Relaxed structures: P4/mmm FePt(101) on R-3m KPrTe2(0001)

3 cells of FePt(101) on 2 of KPrTe2(0001), with [10-1] along [11-20]; the film is strained by +0.5% and −2.1% in the plane and +0.9% along its normal. The learned potential PET-MAD placed the film on the substrate, for up to three pairs of terminations. DFT then relaxed up to 6 Å on each side of the interface, with the rest of the substrate held and the rest of the film rigid, and the same atoms of each slab alone.

The interface (18 Fe, 6 K, 6 Pr, 18 Pt and 12 Te atoms), relaxed in r2SCAN+rVV10:
60
Lattice="-2.3131 4.0064 0 -6.9392 -4.0064 0 0 0 51.2" pbc="T T F"
K -4.65 -0.017 6.578
Te -6.96 -1.35 8.519
Te -4.606 2.68 8.492
Pr -6.96 1.322 10.318
Pr -2.295 1.341 10.309
Te -4.626 0 12.113
Te 0 0 12.113
K -6.939 -1.336 14.388
K -2.313 -1.335 14.388
Te -4.626 -2.671 16.664
Te -2.313 1.335 16.664
Pr -4.626 0 18.448
Pr 0 0 18.448
Te -6.939 -1.336 20.233
Te -2.313 -1.335 20.233
K -4.626 -2.671 22.509
K -2.313 1.335 22.509
Te -4.626 0 24.784
Te 0 0 24.784
Pr -6.959 -1.342 26.553
Pr -2.295 -1.325 26.589
Te -4.678 -2.69 28.32
Te -2.267 1.359 28.346
K -4.636 0.022 30.223
Fe -5.827 -3.208 32.892
Fe -1.145 -0.503 32.913
Fe -3.51 -1.876 33.019
Pt -8.126 -1.851 33.203
Pt -5.823 -0.518 33.23
Pt -3.497 0.824 33.222
Pt -7.007 -3.788 35.161
Pt -4.706 -2.451 35.194
Pt -2.379 -1.109 35.184
Fe -7.013 -1.143 35.416
Fe -4.683 0.204 35.419
Fe -2.362 1.543 35.412
Fe -6.24 -2.456 37.459
Pt -8.568 -1.087 37.508
Fe -3.923 -1.119 37.453
Pt -6.252 0.241 37.508
Fe -1.608 0.219 37.456
Pt -3.938 1.58 37.507
Pt -7.766 -2.477 39.683
Pt -5.452 -1.141 39.683
Fe -7.766 0.194 39.683
Pt -3.139 0.194 39.683
Fe -5.452 1.53 39.683
Fe -3.139 2.865 39.683
Pt -6.954 -3.882 41.899
Pt -4.641 -2.547 41.899
Fe -6.954 -1.212 41.899
Pt -2.328 -1.212 41.899
Fe -4.641 0.124 41.899
Fe -2.328 1.459 41.899
Fe -6.142 -2.617 44.115
Pt -8.455 -1.282 44.115
Fe -3.829 -1.282 44.115
Pt -6.142 0.053 44.115
Fe -1.516 0.053 44.115
Pt -3.829 1.389 44.115

The slab of R-3m KPrTe2(0001) alone (6 K, 6 Pr and 12 Te atoms), relaxed in r2SCAN+rVV10:
24
Lattice="-2.3131 4.0064 0 -6.9392 -4.0064 0 0 0 38.4" pbc="T T F"
K -4.65 -0.017 7.332
Te -4.606 2.68 9.245
Te -6.96 -1.35 9.272
Pr -6.96 1.322 11.072
Pr -2.295 1.341 11.062
Te -4.626 0 12.866
Te 0 0 12.866
K -6.939 -1.336 15.142
K -2.313 -1.335 15.142
Te -4.626 -2.671 17.418
Te -2.313 1.335 17.418
Pr -4.626 0 19.202
Pr 0 0 19.202
Te -6.939 -1.336 20.986
Te -2.313 -1.335 20.986
K -4.626 -2.671 23.262
K -2.313 1.335 23.262
Te -4.626 0 25.538
Te 0 0 25.538
Pr -6.957 -1.346 27.314
Pr -4.606 2.682 27.33
Te -4.654 -2.686 29.116
Te -2.284 1.352 29.107
K -4.607 0.012 31.008

The strained slab of P4/mmm FePt(101) alone (18 Fe and 18 Pt atoms), relaxed in r2SCAN+rVV10:
36
Lattice="-2.3131 4.0064 0 -6.9392 -4.0064 0 0 0 25.6" pbc="T T F"
Fe -5.904 -2.945 7.18
Fe -3.591 -1.61 7.18
Fe -1.278 -0.275 7.18
Pt -8.221 -1.602 7.438
Pt -5.908 -0.267 7.438
Pt -3.595 1.069 7.438
Pt -7.12 -3.51 9.409
Pt -4.807 -2.175 9.409
Pt -2.493 -0.84 9.409
Fe -7.106 -0.863 9.633
Fe -4.793 0.472 9.633
Fe -2.48 1.808 9.633
Fe -6.339 -2.192 11.69
Fe -4.026 -0.856 11.69
Pt -8.669 -0.827 11.728
Pt -6.356 0.508 11.728
Fe -1.713 0.479 11.69
Pt -4.043 1.844 11.728
Pt -7.871 -2.209 13.908
Pt -5.558 -0.873 13.908
Fe -7.871 0.462 13.908
Pt -3.245 0.462 13.908
Fe -5.558 1.798 13.908
Fe -3.245 3.133 13.908
Pt -7.06 -3.615 16.124
Pt -4.747 -2.279 16.124
Fe -7.06 -0.944 16.124
Pt -2.433 -0.944 16.124
Fe -4.747 0.392 16.124
Fe -2.433 1.727 16.124
Fe -6.248 -2.35 18.341
Pt -8.561 -1.014 18.341
Fe -3.935 -1.014 18.341
Pt -6.248 0.321 18.341
Fe -1.622 0.321 18.341
Pt -3.935 1.657 18.341
